Relaxed structures from a DFT study of AlCl3 adsorbed on α-cristobalite SiO2(101) with 2.4 OSiMe3 and 2.4 OH per nm²

They can include metastable forms and reference structures, such as a clean host or a free molecule. Learned potentials proposed many of the starting structures, and made any amorphous part.

A slab (AlC12Cl3H48O64Si36), relaxed in r2SCAN+rVV10 with the first 40 atoms held:
164
Lattice="12.8567 0 0 -2.0524 12.6918 0 0 0 33" pbc="T T F"
H 7.08 2.814 5
H 3.353 5.987 5
H -0.375 9.16 5
H 8.755 12.333 5
H 1.73 0.184 5.474
H 10.859 3.357 5.474
H 7.132 6.53 5.474
H 3.405 9.703 5.474
O 5.86 1.102 6.332
O 2.133 4.275 6.332
O 11.262 7.448 6.332
O 7.535 10.621 6.332
Si 6.589 2.542 6.355
Si 2.862 5.715 6.355
Si -0.866 8.888 6.355
Si 8.264 12.061 6.355
Si 2.254 0.294 6.843
O 9.267 0.518 6.773
Si 11.383 3.467 6.843
O 5.539 3.691 6.773
Si 7.656 6.64 6.843
O 1.812 6.864 6.773
Si 3.929 9.813 6.843
O 10.941 10.037 6.773
O 0 2.816 6.898
O 9.129 5.989 6.898
O 5.402 9.162 6.898
O 1.675 12.335 6.898
Si 5.232 0.017 7.345
O 2.383 1.84 7.29
Si 1.505 3.19 7.345
O 11.512 5.013 7.29
Si 10.634 6.363 7.345
O 7.785 8.186 7.29
Si 6.907 9.536 7.345
O 4.058 11.358 7.29
O 7.806 2.577 7.414
O 4.078 5.75 7.414
O 0.351 8.923 7.414
O 9.48 12.096 7.414
Si 9.104 1.723 7.834
Si 5.379 4.894 7.841
Si 1.648 8.067 7.836
Si 10.777 11.234 7.848
O 10.414 2.667 7.865
O 6.682 5.845 7.863
O 2.955 9.016 7.864
O -0.779 12.196 7.869
O 5.253 0.621 8.849
O 10.683 6.997 8.829
O 6.953 10.161 8.841
O 1.504 3.78 8.868
O 8.894 1.123 9.31
O 5.194 4.284 9.318
O 1.429 7.453 9.305
O 10.584 10.634 9.335
O 9.783 4.967 10.214
O 5.964 8.158 10.184
O 2.175 11.352 10.244
Si 10.344 6.481 10.321
Si 6.578 9.646 10.328
Si 4.884 0.133 10.351
O 0.603 1.838 10.374
Si 1.222 3.344 10.399
O 3.7 6.905 10.543
O 11.132 0.599 10.614
O 7.467 3.801 10.613
Si 2.204 7.474 10.719
O -0.07 10.066 10.715
Si 9.601 1.126 10.754
Si 5.942 4.303 10.75
Si -1.593 10.576 10.801
O 3.799 1.128 11.017
O 9.2 7.41 10.971
O 5.466 10.605 11
O 0.115 4.269 11.142
Si 12.596 0.794 11.217
Si 8.937 4.039 11.243
O 11.674 6.553 11.225
Si 5.151 7.193 11.199
O 6.2 0.15 11.278
O 2.561 3.396 11.287
O 2.258 8.972 11.32
O 7.87 9.65 11.283
Si 1.422 10.357 11.279
O 9.686 2.611 11.387
O 5.944 5.798 11.372
O -1.567 12.09 11.427
O 8.785 0.14 11.705
O 5.158 3.293 11.719
O 1.412 6.502 11.72
O 10.431 9.598 11.756
Si 3.768 2.489 11.891
Si 0.017 5.712 11.901
Si 9.06 8.745 11.891
Si 5.376 11.971 11.872
O 8.915 4.676 12.728
O 5.033 7.842 12.677
O 12.466 1.422 12.797
H 4.732 8.752 12.762
O 1.432 10.942 12.78
H 12.226 2.361 12.872
H 8.563 5.561 12.857
H 0.733 11.507 13.127
H -0.082 8.586 13.252
O 3.55 2.176 13.449
O 8.774 8.27 13.385
O 5.167 11.611 13.417
H 6.479 1.955 13.483
O -0.223 5.523 13.474
H 4.033 5.277 13.66
Cl 8.801 11.617 13.799
H 8.183 1.74 13.906
H 11.162 8.257 13.879
C -0.639 8.271 14.139
H 5.484 4.414 14.176
H 2.364 7.186 14.224
C 7.158 1.625 14.272
Al 12.19 0.439 14.388
H 1.143 3.88 14.378
C 4.465 4.68 14.467
H 7.211 5.885 14.676
Si 0 6.629 14.724
H 6.514 9.878 14.658
H 2.349 12.566 14.698
Si 3.49 3.133 14.823
H 5.794 8.272 14.842
Si 4.839 12.538 14.778
H -0.49 9.045 14.895
Cl -0.811 12.375 14.927
Si 8.244 8.112 14.957
H 7.054 2.312 15.115
H 8.912 5.686 15.117
C 1.802 6.891 15.113
H 3 10.981 15.107
C 1.698 3.409 15.19
C 6.594 8.927 15.185
H 4.527 5.322 15.349
C 8.022 6.292 15.287
C 3.116 12.054 15.28
H 1.248 2.44 15.408
Cl 11.307 1.905 15.615
H 2.295 6.029 15.556
H 1.871 7.718 15.828
H 9.795 9.844 15.826
H 7.043 12.148 15.886
H 10.874 5.864 15.997
H 1.563 4.018 16.086
C 9.494 8.84 16.127
C -0.91 5.929 16.183
H 10.392 8.229 16.213
H 6.442 9.121 16.25
C 5.995 12.164 16.185
H 5.227 2.009 16.254
C 4.179 2.291 16.327
H 7.725 6.154 16.331
H 2.936 12.248 16.338
H -0.558 4.92 16.407
H 3.597 1.406 16.586
H 5.757 11.22 16.675
H 7.928 0.268 16.926
H -0.76 6.545 17.073
H 9.044 8.909 17.122
H 4.084 3.001 17.154

A slab (AlC12Cl3H48O64Si36), relaxed in r2SCAN+rVV10 with the first 40 atoms held:
164
Lattice="12.8567 0 0 -2.0524 12.6918 0 0 0 33" pbc="T T F"
H 7.08 2.814 5
H 3.353 5.987 5
H -0.375 9.16 5
H 8.755 12.333 5
H 1.73 0.184 5.474
H 10.859 3.357 5.474
H 7.132 6.53 5.474
H 3.405 9.703 5.474
O 5.86 1.102 6.332
O 2.133 4.275 6.332
O 11.262 7.448 6.332
O 7.535 10.621 6.332
Si 6.589 2.542 6.355
Si 2.862 5.715 6.355
Si -0.866 8.888 6.355
Si 8.264 12.061 6.355
Si 2.254 0.294 6.843
O 9.267 0.518 6.773
Si 11.383 3.467 6.843
O 5.539 3.691 6.773
Si 7.656 6.64 6.843
O 1.812 6.864 6.773
Si 3.929 9.813 6.843
O 10.941 10.037 6.773
O 0 2.816 6.898
O 9.129 5.989 6.898
O 5.402 9.162 6.898
O 1.675 12.335 6.898
Si 5.232 0.017 7.345
O 2.383 1.84 7.29
Si 1.505 3.19 7.345
O 11.512 5.013 7.29
Si 10.634 6.363 7.345
O 7.785 8.186 7.29
Si 6.907 9.536 7.345
O 4.058 11.358 7.29
O 7.806 2.577 7.414
O 4.078 5.75 7.414
O 0.351 8.923 7.414
O 9.48 12.096 7.414
Si 9.103 1.721 7.837
Si 5.375 4.888 7.848
Si 1.649 8.069 7.834
Si 10.781 11.24 7.841
O 10.41 2.67 7.864
O 6.676 5.851 7.869
O 2.96 9.013 7.865
O -0.772 12.191 7.863
O 5.281 0.65 8.829
O 1.55 3.816 8.84
O 10.654 6.968 8.849
O 6.907 10.127 8.867
O 8.886 1.106 9.306
O 5.183 4.288 9.336
O 1.441 7.47 9.311
O 10.597 10.63 9.318
O 0.573 1.808 10.184
O 9.639 5.004 10.247
O 2.341 11.309 10.218
Si 4.951 0.132 10.322
Si 1.182 3.297 10.328
Si 10.293 6.477 10.352
O 6.018 8.181 10.376
Si 6.633 9.689 10.4
O 11.162 0.563 10.54
O 3.685 6.952 10.608
O 0.02 10.151 10.604
Si 9.664 1.127 10.719
O 7.39 3.724 10.712
Si -1.506 10.648 10.747
Si 5.866 4.229 10.8
Si 2.152 7.471 10.752
O 3.807 1.058 10.979
O 0.071 4.252 11.009
O 9.209 7.468 11.026
O 5.527 10.61 11.148
O 6.286 0.206 11.219
Si 12.612 0.846 11.199
Si 5.148 7.14 11.216
Si 1.487 10.384 11.242
O 9.714 2.624 11.323
O 2.48 3.303 11.276
Si 8.881 4.01 11.28
O 11.616 6.495 11.27
O 7.976 9.742 11.28
O 5.889 5.742 11.429
O 2.23 8.954 11.391
O -1.508 12.141 11.373
O 8.877 0.15 11.721
O 1.343 6.476 11.702
O 10.572 9.632 11.716
O 5.037 3.248 11.757
Si 3.665 2.398 11.892
Si -0.018 5.623 11.872
Si 9.179 8.835 11.891
Si 5.429 12.056 11.902
O 12.495 1.496 12.677
O 1.458 11.021 12.727
H 12.197 2.408 12.76
O 8.89 4.594 12.782
O 5.015 7.769 12.796
H 4.773 8.708 12.868
H 1.107 11.909 12.851
H 8.193 5.162 13.129
H 7.372 2.238 13.257
O 3.373 1.93 13.386
O -0.232 5.273 13.418
H -0.948 8.315 13.466
O 8.958 8.531 13.45
O 5.183 11.869 13.475
H 9.405 11.636 13.626
Cl 3.409 5.271 13.803
H 5.757 1.911 13.881
H 0.753 8.09 13.898
C 6.812 1.923 14.143
H 10.87 10.796 14.141
H 9.815 0.84 14.242
C -0.275 7.984 14.26
Al 4.746 6.787 14.388
H 6.538 10.218 14.388
C 9.85 11.054 14.437
Si 7.449 0.281 14.728
H 1.115 3.545 14.652
H 9.811 6.257 14.688
H -0.259 12.243 14.663
H 0.386 1.945 14.848
Si -0.556 6.209 14.773
Si 8.897 9.499 14.816
H 6.96 2.696 14.901
Cl 6.655 6.031 14.921
Si 2.836 1.771 14.955
C 9.248 0.546 15.128
H 10.448 4.668 15.104
H -0.378 8.675 15.099
H 1.437 12.033 15.115
C 1.192 2.597 15.184
C 7.104 9.754 15.196
C 10.573 5.741 15.273
H 9.911 11.708 15.309
C 0.549 12.644 15.28
H 6.668 8.78 15.417
Cl 3.866 8.251 15.619
H 7.687 12.377 15.575
H 9.311 1.374 15.842
H 4.387 3.495 15.838
H 1.643 5.806 15.887
H 3.41 12.194 15.987
C 4.088 2.488 16.131
H 6.968 10.362 16.092
H 4.987 1.878 16.209
H 1.045 2.798 16.247
C 0.595 5.831 16.184
H 10.659 8.401 16.236
C 4.481 12.266 16.181
H 10.392 5.941 16.329
C 9.611 8.68 16.321
H 0.245 12.505 16.323
H 4.838 11.259 16.405
H 9.037 7.797 16.602
H 0.347 4.892 16.678
H 0.481 6.632 16.922
H 6.673 0.19 17.073
H 3.64 2.547 17.126
H 9.526 9.402 17.14

A slab (AlC12Cl3H48O64Si36), relaxed in r2SCAN+rVV10 with the first 40 atoms held:
164
Lattice="12.8567 0 0 -2.0524 12.6918 0 0 0 33" pbc="T T F"
H 7.08 2.814 5
H 3.353 5.987 5
H -0.375 9.16 5
H 8.755 12.333 5
H 1.73 0.184 5.474
H 10.859 3.357 5.474
H 7.132 6.53 5.474
H 3.405 9.703 5.474
O 5.86 1.102 6.332
O 2.133 4.275 6.332
O 11.262 7.448 6.332
O 7.535 10.621 6.332
Si 6.589 2.542 6.355
Si 2.862 5.715 6.355
Si -0.866 8.888 6.355
Si 8.264 12.061 6.355
Si 2.254 0.294 6.843
O 9.267 0.518 6.773
Si 11.383 3.467 6.843
O 5.539 3.691 6.773
Si 7.656 6.64 6.843
O 1.812 6.864 6.773
Si 3.929 9.813 6.843
O 10.941 10.037 6.773
O 0 2.816 6.898
O 9.129 5.989 6.898
O 5.402 9.162 6.898
O 1.675 12.335 6.898
Si 5.232 0.017 7.345
O 2.383 1.84 7.29
Si 1.505 3.19 7.345
O 11.512 5.013 7.29
Si 10.634 6.363 7.345
O 7.785 8.186 7.29
Si 6.907 9.536 7.345
O 4.058 11.358 7.29
O 7.806 2.577 7.414
O 4.078 5.75 7.414
O 0.351 8.923 7.414
O 9.48 12.096 7.414
Si 9.104 1.721 7.84
Si 5.376 4.892 7.845
Si 1.648 8.07 7.834
O 10.41 2.671 7.867
O 6.682 5.843 7.866
O 2.958 9.015 7.865
Si 10.777 11.235 7.853
O -0.774 12.189 7.865
O 5.287 0.631 8.839
O 10.686 6.989 8.833
O 6.959 10.152 8.841
O 1.497 3.808 8.852
O 8.894 1.123 9.321
O 5.17 4.293 9.33
O 1.413 7.487 9.313
O 10.583 10.637 9.341
O 9.615 5.069 10.243
O 5.893 8.217 10.236
O 2.098 11.401 10.21
Si 4.83 0.172 10.317
O 0.463 1.893 10.285
Si 10.26 6.551 10.326
Si 6.516 9.705 10.328
Si 1.098 3.377 10.362
O 3.639 6.937 10.611
O 11.076 0.579 10.728
O 7.368 3.772 10.712
Si 2.145 7.525 10.746
Si 9.574 1.161 10.782
Si 5.858 4.327 10.791
O -0.119 10.08 10.789
Si -1.622 10.672 10.824
O 3.725 1.21 10.873
O 9.153 7.581 10.89
O 5.392 10.721 10.889
O 0.018 4.379 11.037
Si 5.096 7.23 11.242
O 6.084 0.204 11.329
Si 12.556 0.886 11.3
O 2.408 3.427 11.31
Si 8.857 4.074 11.274
O 11.539 6.599 11.307
O 2.219 9.028 11.35
O 7.76 9.753 11.35
Si 1.385 10.413 11.284
O 9.653 2.67 11.365
O 5.897 5.834 11.384
O -1.525 12.193 11.375
O 1.304 6.587 11.737
O 8.689 0.238 11.756
Si 3.636 2.513 11.818
O 4.997 3.38 11.775
O 10.33 9.776 11.813
Si 5.298 12.027 11.842
Si -0.071 5.753 11.894
Si 8.999 8.858 11.879
O 4.995 7.847 12.737
O 12.536 1.511 12.796
O 8.851 4.687 12.772
O 1.439 11.06 12.773
H 8.498 5.571 12.911
H 4.651 8.738 12.854
H 0.991 11.899 12.916
H 11.83 2.123 13.043
H 0.019 8.604 13.17
O 3.378 2.009 13.332
O 8.728 8.313 13.357
O 5.116 11.564 13.368
O -0.245 5.521 13.481
H 7.666 1.95 13.834
H 11.262 8.338 13.815
H 5.938 1.606 13.958
C -0.535 8.32 14.066
H 3.976 4.954 14.19
H 2.457 6.93 14.207
C 6.898 1.497 14.467
H 0.92 3.794 14.464
H 6.323 9.682 14.515
H 7.711 12.62 14.618
H 0.973 2.023 14.711
H 5.297 3.925 14.741
Si 0.025 6.663 14.687
Si 3.216 2.675 14.832
H 7.316 5.861 14.822
H -0.353 9.097 14.813
Si 5.263 12.402 14.807
C 4.258 4.205 14.932
Si 8.238 8.152 14.937
Cl 10.753 2.902 15.02
H 5.772 8.084 15.008
C 1.357 2.995 15.062
H 9.058 5.771 15.097
C 1.841 6.754 15.091
C 6.53 8.847 15.185
C 8.157 6.335 15.338
H 6.87 2.077 15.393
C 7.019 12.336 15.415
H 2.198 5.85 15.585
H 3.071 11.548 15.555
H 9.602 10.074 15.675
H 2.008 7.587 15.781
H 7.32 11.36 15.793
H 4.211 4.673 15.918
Cl 12.723 -0.001 15.974
H 3.079 0.498 15.979
C 9.452 9.049 16.021
C 4.081 11.56 15.969
H 4.7 1.185 16.13
C 3.639 1.425 16.126
Al 12.32 2.055 16.148
H 1.27 3.212 16.137
H 10.905 5.995 16.055
H 10.425 8.562 16.05
H 4.39 10.522 16.113
H 9.204 0.368 16.224
C -0.885 6.139 16.217
H 6.425 9.204 16.213
H 7.974 6.217 16.411
H -0.489 5.211 16.633
H -0.763 6.908 16.986
H 9.073 9.099 17.045
H 4.046 12.037 16.951
H 3.379 1.808 17.117
Cl -0.373 2.774 18.121
